Relaxed structures from a DFT study of Os on Hf's site in HfO2 (P21/c)

They can include metastable forms and reference structures, such as a clean host or a free molecule. Learned potentials proposed many of the starting structures, and made any amorphous part.

A periodic cell (Hf47O96Os, charge +1, net moment 3 μB), relaxed in HSE06:
144
Lattice="-4.2463 10.3485 -5.2284 4.2463 10.3485 5.2284 11.134 -5.1742 -5.2284" pbc="T T T"
Hf 7.798 7.547 -8.937
O 6.106 6.481 -7.962
O 6.68 3.967 -7.741
O 6.589 9.013 -7.626
O 3.426 6.874 -7.056
O 8.514 6.874 -7.078
O 8.529 1.713 -7.046
Os 5.026 7.881 -6.961
Hf 5.114 2.822 -6.763
Hf -0.017 7.974 -6.749
Hf 7.342 0.228 -6.322
Hf 2.181 5.346 -6.29
Hf 7.329 5.422 -6.31
Hf 2.245 10.534 -6.337
Hf 7.329 10.549 -6.268
O 4.05 9.311 -6.076
O 9.044 -0.89 -5.995
O 3.923 4.316 -6.025
O 9.033 4.31 -6.028
O -1.199 9.46 -6.022
O 9.06 9.464 -6.018
O 10.884 6.506 -5.352
O 5.741 6.708 -5.449
O 0.677 11.651 -5.365
O 10.901 -3.84 -5.333
O 10.885 1.326 -5.332
O 5.781 1.357 -5.341
O 0.633 6.501 -5.343
O 5.769 11.706 -5.336
O 10.914 11.677 -5.35
O 6.227 3.898 -5.113
O 1.134 9.011 -5.123
O 6.39 9.189 -4.929
O 3.003 11.189 -4.498
O 8.086 0.874 -4.43
O 2.951 6.059 -4.447
O 8.037 6.061 -4.44
O -2.158 11.237 -4.44
O 8.139 11.29 -4.443
Hf 9.775 15.3 -4.167
Hf 9.806 -0.174 -4.145
Hf 4.647 4.964 -4.132
Hf 9.781 4.966 -4.149
Hf -0.446 10.129 -4.147
Hf 4.727 10.104 -4.116
Hf 9.816 10.149 -4.147
Hf 6.896 2.384 -3.702
Hf 12.038 2.37 -3.689
Hf 1.778 7.55 -3.698
Hf 12.026 7.549 -3.704
Hf 6.904 7.607 -3.706
Hf 1.791 12.684 -3.728
Hf 6.902 12.722 -3.7
Hf 12.033 12.73 -3.707
O 8.595 -1.727 -3.392
O 3.488 3.481 -3.403
O 8.608 3.466 -3.414
O -1.638 8.649 -3.407
O 3.49 8.644 -3.403
O 8.643 8.65 -3.401
O -1.664 13.84 -3.402
O 3.488 13.79 -3.418
O 8.598 13.843 -3.397
O 5.34 6.427 -2.765
O 5.346 1.239 -2.723
O 10.475 1.229 -2.721
O 0.199 6.433 -2.721
O 10.451 6.433 -2.735
O 0.204 11.605 -2.747
O 5.345 11.585 -2.722
O 10.461 11.631 -2.73
O 5.358 16.761 -2.723
O 5.829 -1.284 -2.504
O 0.673 3.913 -2.48
O 5.808 3.904 -2.496
O 10.921 3.914 -2.501
O 0.678 9.091 -2.501
O 10.946 9.108 -2.499
O 5.787 14.25 -2.489
O 0.679 14.252 -2.51
O 5.79 9.077 -2.441
O 2.533 12.018 -1.853
O 2.529 1.698 -1.821
O 7.678 1.661 -1.846
O 12.778 1.701 -1.822
O 2.525 6.864 -1.831
O 7.648 6.895 -1.817
O 12.772 6.875 -1.824
O 7.651 12.068 -1.811
O 2.533 17.217 -1.826
Hf -0.905 2.801 -1.517
Hf 4.242 2.795 -1.52
Hf 9.366 2.799 -1.526
Hf -0.898 7.987 -1.525
Hf 4.225 7.974 -1.515
Hf 9.355 7.989 -1.54
Hf 4.221 13.133 -1.526
Hf -0.89 13.156 -1.533
Hf 1.332 0.21 -1.089
Hf 1.339 5.391 -1.082
Hf 6.469 5.396 -1.105
Hf 11.576 5.386 -1.098
Hf 1.329 10.558 -1.085
Hf 6.463 10.57 -1.073
Hf 1.339 15.729 -1.094
O 3.043 4.279 -0.789
O 8.168 4.277 -0.798
O 13.286 4.289 -0.792
O 3.034 9.452 -0.778
O 8.182 9.486 -0.793
O 3.049 14.625 -0.789
O 4.898 6.496 -0.127
O 9.995 6.506 -0.12
O 4.889 11.687 -0.104
O 5.364 3.825 0.112
O 10.491 3.858 0.12
O 0.219 9.019 0.116
O 5.36 9.021 0.136
O 10.491 9.019 0.112
O 0.246 14.191 0.107
O 5.373 14.202 0.124
O 0.228 19.368 0.111
O 0.23 3.859 0.159
O 7.208 6.046 0.79
O 2.092 6.068 0.784
O 12.32 6.078 0.784
O 2.081 11.243 0.782
O 7.21 11.236 0.806
O 2.083 16.408 0.793
Hf 8.903 4.936 1.084
Hf 3.804 4.956 1.082
Hf 3.79 10.132 1.095
Hf 8.915 10.142 1.087
Hf 3.784 15.313 1.1
Hf 6.026 7.545 1.525
Hf 11.067 7.526 1.474
Hf 6.015 12.72 1.543
O 7.753 8.634 1.817
O 2.6 8.653 1.831
O 2.603 13.822 1.834
O 4.457 6.428 2.493
O 4.447 11.604 2.51
O 4.927 9.087 2.734
Hf 3.35 7.965 3.7

A periodic cell (Hf47O96Os, net moment 2 μB), relaxed in HSE06:
144
Lattice="-4.2463 10.3485 -5.2284 4.2463 10.3485 5.2284 11.134 -5.1742 -5.2284" pbc="T T T"
Hf 7.748 7.5 -8.919
O 6.18 6.337 -7.984
O 6.677 9.062 -7.726
O 6.816 3.784 -7.578
O 8.569 1.659 -7.057
O 8.506 6.866 -7.051
O 3.383 6.89 -7.047
Hf 5.153 2.844 -6.757
Hf -0.018 7.974 -6.755
Hf 5.108 7.953 -6.757
Hf 7.341 0.22 -6.317
Hf 2.218 5.389 -6.314
Hf 7.332 5.352 -6.324
Hf 2.22 10.559 -6.308
Hf 7.337 10.554 -6.317
O 9.04 -0.9 -6.012
O 3.927 4.298 -6.014
O 9.076 4.29 -6.014
O -1.217 9.456 -6.018
O 3.933 9.46 -6.016
O 9.05 9.465 -6.024
O 10.823 -3.864 -5.348
O 5.782 1.348 -5.343
O 10.902 1.316 -5.343
O 0.641 6.507 -5.345
O 5.771 6.506 -5.344
O 10.896 6.504 -5.343
O 0.645 11.675 -5.34
O 5.785 11.692 -5.342
O 10.904 11.694 -5.338
O 6.23 3.86 -5.066
O 1.112 9.021 -5.113
O 6.251 9.023 -5.11
O -2.174 11.233 -4.452
O 8.092 0.88 -4.432
O 8.088 6.05 -4.43
O 2.959 6.063 -4.435
O 2.968 11.233 -4.434
O 8.106 11.25 -4.45
Os 9.724 15.385 -4.333
Hf 9.801 -0.228 -4.144
Hf 4.666 4.962 -4.127
Hf 9.794 4.953 -4.149
Hf -0.458 10.129 -4.14
Hf 4.685 10.14 -4.138
Hf 9.805 10.133 -4.139
Hf 6.899 2.37 -3.696
Hf 12.03 2.365 -3.703
Hf 6.904 7.54 -3.708
Hf 12.021 7.545 -3.707
Hf 1.779 7.551 -3.698
Hf 1.772 12.718 -3.697
Hf 12.006 12.746 -3.671
Hf 6.95 12.757 -3.719
O 8.703 13.906 -3.451
O 8.606 -1.703 -3.401
O 3.476 3.477 -3.393
O 8.616 3.46 -3.405
O -1.632 8.639 -3.406
O 8.611 8.649 -3.409
O 3.491 8.651 -3.402
O -1.661 13.803 -3.406
O 3.484 13.822 -3.407
O 10.461 1.243 -2.729
O 5.329 1.255 -2.726
O 0.216 6.43 -2.731
O 5.333 6.436 -2.726
O 10.443 6.43 -2.729
O 0.198 11.601 -2.729
O 5.355 11.627 -2.743
O 10.457 11.583 -2.727
O 5.319 16.785 -2.732
O 5.804 -1.256 -2.496
O 0.669 3.918 -2.501
O 5.798 3.916 -2.478
O 10.93 3.917 -2.498
O 0.684 9.092 -2.498
O 5.807 9.105 -2.496
O 10.932 9.08 -2.495
O 0.666 14.26 -2.494
O 5.814 14.275 -2.507
O 7.678 12.086 -1.863
O 2.516 1.695 -1.823
O 7.649 1.703 -1.814
O 12.774 1.702 -1.821
O 2.528 6.876 -1.817
O 7.645 6.886 -1.816
O 12.767 6.862 -1.831
O 2.526 12.049 -1.823
O 2.52 17.226 -1.827
Hf -0.912 2.809 -1.541
Hf 4.23 2.798 -1.52
Hf 9.356 2.799 -1.526
Hf -0.888 7.967 -1.529
Hf 4.239 7.983 -1.523
Hf 9.35 7.991 -1.528
Hf -0.911 13.145 -1.533
Hf 4.239 13.153 -1.533
Hf 1.328 0.208 -1.081
Hf 1.337 5.384 -1.088
Hf 6.458 5.391 -1.082
Hf 11.537 5.404 -1.11
Hf 1.334 10.562 -1.086
Hf 6.474 10.595 -1.107
Hf 1.337 15.738 -1.078
O 3.044 4.285 -0.785
O 8.178 4.297 -0.793
O 13.271 4.28 -0.789
O 3.045 9.463 -0.786
O 8.175 9.489 -0.805
O 3.046 14.64 -0.797
O 4.889 6.506 -0.109
O 10.024 6.516 -0.114
O 4.891 11.682 -0.123
O 0.232 3.812 0.11
O 5.361 3.843 0.126
O 10.497 3.864 0.111
O 0.249 9.01 0.119
O 5.369 9.028 0.12
O 10.479 9.028 0.12
O 0.232 14.194 0.115
O 5.362 14.195 0.112
O 0.188 19.415 0.163
O 2.08 6.052 0.797
O 7.21 6.061 0.794
O 12.339 6.089 0.788
O 2.083 11.233 0.791
O 7.216 11.257 0.772
O 2.08 16.41 0.791
Hf 3.782 4.943 1.098
Hf 8.916 4.961 1.093
Hf 3.791 10.132 1.088
Hf 8.914 10.147 1.084
Hf 3.785 15.319 1.083
Hf 6.018 7.548 1.526
Hf 11.134 7.571 1.541
Hf 6.016 12.727 1.528
O 2.603 8.647 1.836
O 7.729 8.656 1.818
O 2.596 13.82 1.818
O 4.442 6.429 2.505
O 4.45 11.601 2.5
O 4.922 9.079 2.751
Hf 3.356 7.952 3.707

A periodic cell (Hf47O96Os, charge -1, net moment 1 μB), relaxed in HSE06:
144
Lattice="-4.2463 10.3485 -5.2284 4.2463 10.3485 5.2284 11.134 -5.1742 -5.2284" pbc="T T T"
Hf 7.761 7.492 -8.897
O 6.07 6.562 -8.1
O 6.688 3.97 -7.74
O 6.683 9.115 -7.724
O 8.528 1.708 -7.05
O 8.489 6.838 -7.033
O 3.384 6.888 -7.043
Hf 5.15 2.853 -6.762
Hf 5.146 7.937 -6.768
Hf -0.019 7.972 -6.757
Hf 7.341 0.225 -6.315
Hf 2.216 5.394 -6.311
Hf 2.226 10.551 -6.309
Hf 7.337 10.567 -6.316
Os 7.378 5.301 -6.118
O 9.051 -0.884 -6.021
O 3.917 4.289 -6.009
O 9.1 4.281 -6.025
O -1.194 9.463 -6.027
O 3.931 9.459 -6.016
O 9.049 9.476 -6.014
O 10.913 -3.863 -5.384
O 5.769 1.33 -5.344
O 10.905 1.327 -5.343
O 0.638 6.504 -5.343
O 5.733 6.484 -5.335
O 10.907 6.496 -5.336
O 0.648 11.678 -5.342
O 5.77 11.68 -5.344
O 10.889 11.685 -5.342
O 6.26 3.809 -5.098
O 1.12 9.014 -5.11
O 6.251 9.015 -5.117
O -2.159 11.222 -4.451
O 8.098 0.894 -4.442
O 2.954 6.049 -4.425
O 8.125 6.097 -4.425
O 2.96 11.227 -4.426
O 8.089 11.239 -4.432
Hf 4.691 4.97 -4.154
Hf 9.802 -0.226 -4.134
Hf 9.823 4.952 -4.145
Hf -0.456 10.131 -4.139
Hf 4.673 10.13 -4.149
Hf 9.802 10.142 -4.138
Hf 9.81 15.339 -4.127
Hf 6.908 2.361 -3.696
Hf 12.033 2.366 -3.7
Hf 1.775 7.543 -3.697
Hf 6.896 7.554 -3.718
Hf 12.029 7.55 -3.702
Hf 1.766 12.721 -3.694
Hf 6.913 12.727 -3.693
Hf 12.022 12.752 -3.693
O 8.571 -1.66 -3.396
O 3.49 3.472 -3.405
O 8.609 3.484 -3.4
O -1.619 8.624 -3.42
O 3.489 8.637 -3.405
O 8.608 8.657 -3.403
O -1.659 13.802 -3.388
O 3.483 13.819 -3.407
O 8.609 13.842 -3.403
O 5.335 1.256 -2.728
O 10.454 1.268 -2.732
O 0.208 6.421 -2.73
O 5.33 6.438 -2.727
O 10.459 6.436 -2.731
O 0.205 11.596 -2.728
O 5.335 11.612 -2.733
O 10.459 11.623 -2.729
O 5.32 16.78 -2.731
O 5.79 -1.254 -2.496
O 0.68 3.914 -2.495
O 5.805 3.923 -2.493
O 10.935 3.921 -2.501
O 0.691 9.087 -2.497
O 5.806 9.098 -2.503
O 10.93 9.1 -2.495
O 0.663 14.253 -2.493
O 5.801 14.272 -2.497
O 2.53 1.702 -1.831
O 7.655 1.701 -1.813
O 12.772 1.711 -1.816
O 2.52 6.876 -1.809
O 7.646 6.881 -1.827
O 12.775 6.884 -1.821
O 2.524 12.052 -1.819
O 7.663 12.065 -1.821
O 2.512 17.222 -1.82
Hf -0.888 2.802 -1.523
Hf 4.237 2.802 -1.529
Hf 9.362 2.806 -1.526
Hf -0.89 7.974 -1.529
Hf 4.237 7.976 -1.526
Hf 9.356 7.98 -1.529
Hf -0.965 13.106 -1.521
Hf 4.232 13.154 -1.529
Hf 1.341 0.214 -1.1
Hf 1.333 5.379 -1.079
Hf 6.459 5.394 -1.087
Hf 11.589 5.396 -1.083
Hf 1.334 10.563 -1.089
Hf 6.471 10.578 -1.098
Hf 1.315 15.728 -1.083
O 3.043 4.28 -0.78
O 8.169 4.292 -0.791
O 13.296 4.298 -0.796
O 3.051 9.47 -0.798
O 8.17 9.467 -0.793
O 3.038 14.64 -0.795
O 4.885 6.501 -0.111
O 10 6.507 -0.12
O 4.895 11.681 -0.125
O 0.228 3.828 0.122
O 5.362 3.843 0.121
O 10.487 3.845 0.114
O 0.258 9.013 0.122
O 5.366 9.016 0.111
O 10.485 9.021 0.116
O 0.227 14.19 0.125
O 5.355 14.194 0.116
O 0.24 19.369 0.105
O 2.079 6.042 0.806
O 7.205 6.056 0.793
O 12.308 6.058 0.787
O 2.087 11.233 0.794
O 7.207 11.232 0.79
O 2.068 16.405 0.796
Hf 3.785 4.936 1.106
Hf 8.92 4.962 1.086
Hf 3.798 10.134 1.081
Hf 8.919 10.136 1.086
Hf 3.781 15.313 1.086
Hf 6.014 7.541 1.528
Hf 11.146 7.554 1.533
Hf 6.027 12.728 1.522
O 2.612 8.641 1.816
O 7.726 8.641 1.817
O 2.608 13.818 1.821
O 4.442 6.423 2.502
O 4.457 11.606 2.481
O 4.924 9.089 2.724
Hf 3.349 7.986 3.708

A periodic cell (Hf47O96Os, charge +1, net moment 3 μB), relaxed in DD-r2SCAN (22% exact exchange):
144
Lattice="-4.2408 10.328 -5.2028 4.2408 10.328 5.2028 11.0645 -5.164 -5.2028" pbc="T T T"
Hf 7.73 7.537 -8.891
O 6.047 6.465 -7.914
O 6.631 3.961 -7.707
O 6.54 8.999 -7.597
O 8.451 1.729 -6.993
O 3.374 6.88 -7.005
O 8.438 6.882 -7.024
Os 4.978 7.868 -6.92
Hf 5.069 2.814 -6.728
Hf -0.037 7.957 -6.714
Hf 7.284 0.225 -6.29
Hf 2.15 5.335 -6.26
Hf 7.273 5.408 -6.278
Hf 2.211 10.514 -6.304
Hf 7.274 10.528 -6.24
O 4.013 9.312 -6.056
O 8.992 -0.87 -5.98
O 3.901 4.331 -6.014
O 8.984 4.321 -6.014
O -1.199 9.463 -6.009
O 9.01 9.466 -6.006
O 5.685 6.689 -5.41
O 10.824 -3.828 -5.3
O 10.809 1.328 -5.301
O 5.728 1.355 -5.309
O 0.608 6.492 -5.311
O 10.808 6.496 -5.319
O 0.648 11.633 -5.332
O 5.716 11.683 -5.305
O 10.837 11.658 -5.318
O 6.187 3.886 -5.093
O 1.116 8.994 -5.101
O 6.34 9.161 -4.921
O 2.961 11.155 -4.459
O 8.017 0.853 -4.391
O 2.909 6.032 -4.408
O 7.969 6.031 -4.4
O -2.178 11.197 -4.399
O 8.07 11.249 -4.403
Hf 9.745 -0.17 -4.122
Hf 4.615 4.962 -4.114
Hf 9.72 4.961 -4.127
Hf -0.457 10.114 -4.125
Hf 4.69 10.089 -4.096
Hf 9.755 10.133 -4.126
Hf 9.716 15.274 -4.145
Hf 6.849 2.383 -3.685
Hf 11.965 2.372 -3.672
Hf 1.755 7.54 -3.678
Hf 11.953 7.539 -3.685
Hf 6.855 7.594 -3.687
Hf 1.768 12.666 -3.708
Hf 6.854 12.702 -3.681
Hf 11.96 12.71 -3.688
O 8.551 -1.736 -3.384
O 8.569 3.441 -3.415
O 3.474 3.458 -3.405
O -1.628 8.614 -3.407
O 3.473 8.613 -3.399
O 8.601 8.615 -3.402
O 3.474 13.746 -3.417
O -1.653 13.794 -3.402
O 8.558 13.797 -3.397
O 5.303 1.238 -2.704
O 10.408 1.227 -2.702
O 0.182 6.421 -2.702
O 5.297 6.416 -2.743
O 10.383 6.42 -2.715
O 0.186 11.582 -2.727
O 5.302 11.563 -2.703
O 10.393 11.607 -2.711
O 5.316 16.729 -2.704
O 5.796 -1.276 -2.495
O 0.667 3.909 -2.472
O 5.778 3.901 -2.49
O 10.865 3.911 -2.493
O 0.671 9.077 -2.492
O 10.888 9.093 -2.491
O 0.674 14.228 -2.502
O 5.756 14.227 -2.481
O 5.76 9.063 -2.435
O 2.495 1.718 -1.793
O 7.62 1.677 -1.82
O 12.694 1.72 -1.795
O 2.491 6.872 -1.802
O 7.589 6.901 -1.79
O 12.688 6.882 -1.797
O 2.5 12.016 -1.825
O 7.592 12.066 -1.783
O 2.499 17.205 -1.799
Hf -0.905 2.794 -1.509
Hf 4.217 2.789 -1.513
Hf 9.316 2.791 -1.517
Hf -0.898 7.969 -1.516
Hf 4.201 7.958 -1.506
Hf 9.304 7.971 -1.532
Hf -0.89 13.128 -1.524
Hf 4.197 13.106 -1.517
Hf 1.319 0.209 -1.083
Hf 1.326 5.379 -1.076
Hf 6.43 5.383 -1.098
Hf 11.513 5.375 -1.092
Hf 1.316 10.536 -1.078
Hf 6.424 10.548 -1.067
Hf 1.326 15.697 -1.088
O 3.039 4.293 -0.802
O 8.138 4.289 -0.81
O 13.232 4.302 -0.805
O 3.029 9.455 -0.789
O 8.152 9.488 -0.806
O 3.043 14.617 -0.802
O 4.866 6.488 -0.119
O 9.938 6.496 -0.114
O 4.857 11.667 -0.097
O 5.343 3.819 0.106
O 10.445 3.849 0.115
O 0.223 9.001 0.112
O 5.34 9.004 0.13
O 10.445 9 0.107
O 0.25 14.163 0.102
O 5.351 14.173 0.119
O 0.232 19.329 0.106
O 0.233 3.851 0.154
O 2.068 6.038 0.799
O 7.159 6.016 0.805
O 12.249 6.051 0.798
O 2.058 11.203 0.798
O 7.161 11.195 0.821
O 2.059 16.358 0.807
Hf 8.863 4.932 1.08
Hf 3.789 4.952 1.078
Hf 3.775 10.118 1.09
Hf 8.875 10.127 1.083
Hf 3.768 15.287 1.095
Hf 5.998 7.535 1.518
Hf 11.014 7.517 1.468
Hf 5.988 12.701 1.536
O 2.605 8.618 1.805
O 7.733 8.598 1.791
O 2.607 13.778 1.809
O 4.434 6.415 2.487
O 4.425 11.581 2.504
O 4.916 9.073 2.716
Hf 3.345 7.948 3.683

A periodic cell (Hf47O96Os, net moment 2 μB), relaxed in DD-r2SCAN (22% exact exchange):
144
Lattice="-4.2408 10.328 -5.2028 4.2408 10.328 5.2028 11.0645 -5.164 -5.2028" pbc="T T T"
Hf 7.685 7.493 -8.876
O 6.123 6.325 -7.938
O 6.627 9.047 -7.694
O 6.768 3.778 -7.545
O 8.494 1.67 -7.007
O 3.333 6.893 -6.997
O 8.43 6.872 -6.998
Hf 5.106 2.837 -6.727
Hf 5.066 7.931 -6.724
Hf -0.037 7.954 -6.721
Hf 7.282 0.215 -6.286
Hf 7.274 5.338 -6.295
Hf 2.186 5.374 -6.284
Hf 2.189 10.534 -6.278
Hf 7.28 10.528 -6.288
O 8.99 -0.882 -6
O 3.901 4.306 -6
O 9.027 4.3 -6.004
O -1.218 9.455 -6.005
O 3.91 9.459 -6.008
O 9.002 9.464 -6.012
O 10.757 -3.842 -5.315
O 5.73 1.346 -5.313
O 10.825 1.316 -5.313
O 0.615 6.495 -5.315
O 5.719 6.493 -5.312
O 10.82 6.492 -5.312
O 0.618 11.653 -5.309
O 5.734 11.669 -5.313
O 10.829 11.674 -5.308
O 1.096 9 -5.095
O 6.21 8.999 -5.091
O 6.189 3.85 -5.046
O 8.023 0.856 -4.392
O 2.917 6.03 -4.396
O 8.021 6.018 -4.391
O -2.189 11.191 -4.412
O 2.925 11.189 -4.395
O 8.038 11.203 -4.412
Os 9.663 15.363 -4.317
Hf 9.741 -0.224 -4.124
Hf 9.734 4.944 -4.13
Hf 4.632 4.954 -4.106
Hf -0.467 10.112 -4.119
Hf 4.652 10.122 -4.119
Hf 9.746 10.114 -4.119
Hf 6.851 2.368 -3.679
Hf 11.956 2.361 -3.687
Hf 1.758 7.538 -3.681
Hf 6.857 7.527 -3.69
Hf 11.949 7.532 -3.69
Hf 1.75 12.694 -3.68
Hf 6.908 12.733 -3.701
Hf 11.935 12.72 -3.653
O 8.661 13.847 -3.451
O 8.569 -1.725 -3.405
O 3.462 3.449 -3.394
O 8.576 3.432 -3.408
O -1.622 8.601 -3.408
O 3.477 8.614 -3.404
O 8.573 8.611 -3.409
O -1.648 13.758 -3.406
O 3.47 13.774 -3.41
O 5.287 1.249 -2.707
O 10.392 1.239 -2.712
O 0.2 6.414 -2.714
O 5.292 6.419 -2.707
O 10.377 6.413 -2.712
O 0.182 11.575 -2.711
O 5.312 11.6 -2.724
O 10.392 11.556 -2.709
O 5.279 16.749 -2.714
O 5.775 -1.253 -2.491
O 0.664 3.911 -2.495
O 5.768 3.908 -2.471
O 10.873 3.909 -2.494
O 0.678 9.075 -2.493
O 5.777 9.087 -2.489
O 10.878 9.062 -2.487
O 0.663 14.233 -2.487
O 5.784 14.248 -2.5
O 2.484 1.711 -1.797
O 7.59 1.719 -1.788
O 12.693 1.709 -1.802
O 2.496 6.881 -1.792
O 7.589 6.89 -1.79
O 12.689 6.862 -1.805
O 2.494 12.044 -1.798
O 7.621 12.074 -1.837
O 2.488 17.211 -1.8
Hf -0.909 2.801 -1.534
Hf 4.206 2.789 -1.512
Hf 9.306 2.788 -1.519
Hf -0.887 7.947 -1.522
Hf 4.214 7.963 -1.516
Hf 9.301 7.97 -1.52
Hf -0.91 13.114 -1.525
Hf 4.215 13.121 -1.527
Hf 1.316 0.208 -1.076
Hf 1.325 5.369 -1.084
Hf 6.421 5.376 -1.077
Hf 11.474 5.385 -1.11
Hf 1.321 10.536 -1.082
Hf 6.435 10.568 -1.103
Hf 1.324 15.703 -1.074
O 3.04 4.296 -0.8
O 8.149 4.308 -0.808
O 13.194 4.268 -0.8
O 3.041 9.463 -0.8
O 8.145 9.486 -0.817
O 3.043 14.63 -0.813
O 4.857 6.495 -0.103
O 9.974 6.503 -0.106
O 4.859 11.66 -0.117
O 0.239 3.809 0.104
O 5.341 3.832 0.12
O 10.449 3.854 0.106
O 0.254 8.989 0.111
O 5.348 9.007 0.116
O 10.433 9.007 0.114
O 0.237 14.163 0.11
O 5.342 14.163 0.106
O 0.178 19.38 0.168
O 2.059 6.021 0.806
O 7.162 6.03 0.808
O 12.278 6.056 0.8
O 2.061 11.19 0.803
O 7.168 11.214 0.785
O 2.057 16.356 0.803
Hf 3.769 4.938 1.091
Hf 8.876 4.952 1.088
Hf 3.777 10.114 1.084
Hf 8.874 10.13 1.077
Hf 3.77 15.291 1.077
Hf 5.99 7.535 1.519
Hf 11.08 7.561 1.534
Hf 5.988 12.704 1.519
O 2.607 8.61 1.809
O 7.708 8.619 1.793
O 2.601 13.773 1.791
O 4.421 6.413 2.497
O 4.428 11.575 2.491
O 4.908 9.063 2.738
Hf 3.343 7.933 3.69

A periodic cell (Hf47O96Os, charge -1, net moment 1 μB), relaxed in DD-r2SCAN (22% exact exchange):
144
Lattice="-4.2408 10.328 -5.2028 4.2408 10.328 5.2028 11.0645 -5.164 -5.2028" pbc="T T T"
Hf 7.697 7.482 -8.854
O 6.019 6.541 -8.048
O 6.637 3.959 -7.708
O 6.635 9.098 -7.691
O 8.453 1.726 -6.998
O 8.422 6.844 -6.986
O 3.334 6.895 -6.991
Hf 5.105 2.841 -6.729
Hf 5.1 7.922 -6.733
Hf -0.036 7.954 -6.724
Hf 7.286 0.222 -6.285
Hf 2.186 5.38 -6.281
Hf 2.194 10.529 -6.279
Hf 7.282 10.543 -6.286
Os 7.324 5.294 -6.092
O 9.005 -0.861 -6.01
O 3.893 4.3 -5.999
O 9.054 4.289 -6.009
O -1.191 9.465 -6.015
O 3.908 9.461 -6.003
O 9.003 9.477 -6.003
O 10.838 -3.852 -5.351
O 5.718 1.327 -5.314
O 10.83 1.327 -5.312
O 0.614 6.495 -5.312
O 5.68 6.479 -5.302
O 10.835 6.487 -5.306
O 0.623 11.658 -5.312
O 5.72 11.66 -5.313
O 10.815 11.666 -5.31
O 6.217 3.796 -5.078
O 1.107 8.995 -5.09
O 6.213 8.998 -5.097
O 8.033 0.875 -4.404
O 2.913 6.017 -4.386
O 8.063 6.071 -4.389
O -2.172 11.183 -4.414
O 2.919 11.186 -4.387
O 8.023 11.197 -4.394
Hf 9.745 -0.221 -4.114
Hf 9.767 4.946 -4.124
Hf 4.658 4.962 -4.135
Hf -0.463 10.115 -4.119
Hf 4.64 10.114 -4.128
Hf 9.744 10.125 -4.117
Hf 9.753 15.311 -4.105
Hf 6.862 2.36 -3.679
Hf 11.963 2.365 -3.683
Hf 1.755 7.531 -3.68
Hf 6.849 7.543 -3.7
Hf 11.959 7.539 -3.685
Hf 1.746 12.7 -3.676
Hf 6.867 12.705 -3.677
Hf 11.951 12.731 -3.675
O 8.533 -1.675 -3.397
O 3.478 3.446 -3.406
O 8.569 3.461 -3.399
O -1.608 8.591 -3.42
O 3.477 8.601 -3.406
O 8.57 8.623 -3.402
O -1.646 13.759 -3.389
O 3.471 13.773 -3.408
O 8.571 13.793 -3.406
O 5.295 1.252 -2.71
O 10.389 1.264 -2.714
O 0.194 6.407 -2.712
O 5.291 6.423 -2.708
O 10.395 6.421 -2.712
O 0.192 11.573 -2.71
O 5.294 11.587 -2.715
O 10.394 11.596 -2.711
O 5.28 16.746 -2.712
O 5.762 -1.249 -2.489
O 0.677 3.909 -2.489
O 5.777 3.917 -2.486
O 10.882 3.915 -2.494
O 0.687 9.072 -2.49
O 5.777 9.082 -2.496
O 10.877 9.083 -2.488
O 0.662 14.229 -2.486
O 5.773 14.246 -2.49
O 2.499 1.719 -1.805
O 7.598 1.718 -1.787
O 12.692 1.728 -1.791
O 2.49 6.883 -1.783
O 7.591 6.886 -1.802
O 12.695 6.891 -1.794
O 2.494 12.049 -1.792
O 7.607 12.058 -1.796
O 2.482 17.209 -1.794
Hf -0.885 2.793 -1.516
Hf 4.214 2.794 -1.522
Hf 9.314 2.798 -1.519
Hf -0.888 7.956 -1.521
Hf 4.214 7.957 -1.518
Hf 9.308 7.961 -1.522
Hf -0.957 13.081 -1.514
Hf 4.21 13.126 -1.521
Hf 1.33 0.212 -1.094
Hf 1.322 5.366 -1.074
Hf 6.423 5.38 -1.082
Hf 11.529 5.382 -1.078
Hf 1.324 10.54 -1.085
Hf 6.435 10.553 -1.092
Hf 1.305 15.696 -1.078
O 3.041 4.293 -0.795
O 8.141 4.304 -0.804
O 13.244 4.31 -0.81
O 3.049 9.472 -0.812
O 8.142 9.467 -0.806
O 3.036 14.633 -0.809
O 4.855 6.491 -0.105
O 9.946 6.497 -0.114
O 4.865 11.66 -0.119
O 0.235 3.82 0.116
O 5.344 3.834 0.115
O 10.443 3.836 0.108
O 0.266 8.994 0.116
O 5.348 8.996 0.105
O 10.442 9.001 0.109
O 0.234 14.161 0.119
O 5.336 14.165 0.11
O 0.247 19.33 0.099
O 2.058 6.012 0.819
O 7.159 6.025 0.807
O 12.239 6.027 0.801
O 2.066 11.191 0.808
O 7.161 11.19 0.804
O 2.048 16.354 0.81
Hf 3.772 4.932 1.1
Hf 8.882 4.956 1.081
Hf 3.785 10.118 1.076
Hf 8.881 10.119 1.08
Hf 3.769 15.287 1.081
Hf 5.988 7.53 1.52
Hf 11.095 7.542 1.524
Hf 6.001 12.706 1.514
O 2.619 8.604 1.789
O 7.708 8.605 1.79
O 2.615 13.771 1.794
O 4.422 6.41 2.495
O 4.437 11.582 2.475
O 4.915 9.074 2.705
Hf 3.347 7.967 3.69
